Relaxed surfaces of NbMo2O3 (P4/mmm)

Miller indices refer to the conventional cell with roughly a = 4.1 Å, c = 4.1 Å. A slab's termination, or an adsorbate's site, needn't be the most stable one. Unless it was free, the lattice is the bulk crystal's, which may come from another functional.

A (001) slab (8 Mo, 4 Nb and 12 O atoms), relaxed in PBEsol with the first 12 atoms held:
24
Lattice="4.1167 0 0 0 4.1167 0 0 0 29.1985" pbc="T T F"
O 0 0 11.51
Mo 2.058 0 11.51
Mo 0 2.058 11.51
O 2.058 0 13.569
O 0 2.058 13.569
Nb 2.058 2.058 13.569
O 0 0 15.629
Mo 2.058 0 15.629
Mo 0 2.058 15.629
O 2.058 0 17.689
O 0 2.058 17.689
Nb 2.058 2.058 17.689
O 0 0 7.273
Mo 2.058 0 7.407
Mo 0 2.058 7.407
O 2.058 0 9.425
O 0 2.058 9.425
Nb 2.058 2.058 9.395
O 0 0 19.72
Mo 2.058 0 19.775
Mo 0 2.058 19.775
Nb 2.058 2.058 21.665
O 2.058 0 21.795
O 0 2.058 21.795

A (100) slab (8 Mo, 4 Nb and 12 O atoms), relaxed in PBEsol with the first 12 atoms held:
24
Lattice="4.1167 0 0 0 4.1196 0 0 0 29.1885" pbc="T T F"
O 2.058 0 11.507
O 0 2.06 11.507
Mo 2.058 2.06 11.507
O 0 0 13.565
Nb 2.058 0 13.565
Mo 0 2.06 13.565
O 2.058 0 15.623
O 0 2.06 15.623
Mo 2.058 2.06 15.623
O 0 0 17.682
Nb 2.058 0 17.682
Mo 0 2.06 17.682
O 2.058 0 7.393
O 0 2.06 7.426
Mo 2.058 2.06 7.502
Nb 2.058 0 9.384
Mo 0 2.06 9.412
O 0 0 9.476
Mo 2.058 2.06 19.723
O 2.058 0 19.804
O 0 2.06 19.763
Mo 0 2.06 21.742
Nb 2.058 0 21.793
O 0 0 21.951

A (102) slab (12 Mo, 6 Nb and 18 O atoms), relaxed in PBEsol with the first 12 atoms held:
36
Lattice="4.1167 0 0 0 9.2065 0 0 0 24.9114" pbc="T T F"
O 0 0.003 11.074
Nb 2.058 0.003 11.074
Mo 0 4.606 11.074
O 0 2.765 11.995
Mo 2.058 2.765 11.995
O 2.058 7.368 11.995
Mo 0 0.924 12.916
O 0 5.527 12.916
Nb 2.058 5.527 12.916
O 2.058 3.687 13.837
O 0 8.29 13.837
Mo 2.058 8.29 13.837
O 0 0.34 7.29
O 0 7.099 7.46
Nb 2.058 7.152 7.602
Mo 0 2.176 7.908
Mo 2.058 0.832 8.29
O 2.058 5.377 8.368
Mo 0 8.372 9.05
Nb 2.058 3.626 9.292
O 0 3.657 9.274
Mo 2.058 6.469 10.147
O 2.058 1.795 10.219
O 0 6.509 10.18
O 0 1.881 14.697
Nb 2.058 1.93 14.849
Mo 0 6.503 14.823
O 2.058 0.027 15.645
Mo 2.058 4.695 15.741
O 0 4.654 15.781
Mo 0 2.754 16.478
Nb 2.058 7.346 16.593
O 0 7.446 16.597
Mo 2.058 1.092 17.318
O 2.058 5.621 17.416
O 0 1.303 17.797

A (110) slab (10 Mo, 5 Nb and 15 O atoms), relaxed in PBEsol:
30
Lattice="4.1196 0 0 0 5.8219 0 0 0 29.3348" pbc="T T F"
O 0 4.612 7.265
Mo 2.06 4.385 7.674
O 2.06 2.896 8.859
Nb 0 5.725 8.919
O 0 1.519 10.184
Mo 2.06 1.502 10.218
Mo 2.06 4.463 10.295
O 0 4.363 10.366
Nb 0 2.858 11.769
O 2.06 5.788 11.771
O 0 1.393 13.205
Mo 2.06 1.411 13.159
O 0 4.306 13.22
Mo 2.06 4.303 13.245
O 2.06 2.827 14.667
Nb 0 5.781 14.667
O 0 1.393 16.129
O 0 4.306 16.115
Mo 2.06 4.303 16.09
Mo 2.06 1.411 16.175
Nb 0 2.858 17.566
O 2.06 5.788 17.563
O 0 4.363 18.969
Mo 2.06 4.463 19.04
Mo 2.06 1.502 19.117
O 0 1.519 19.151
Nb 0 5.725 20.415
O 2.06 2.896 20.476
Mo 2.06 4.385 21.66
O 0 4.612 22.07
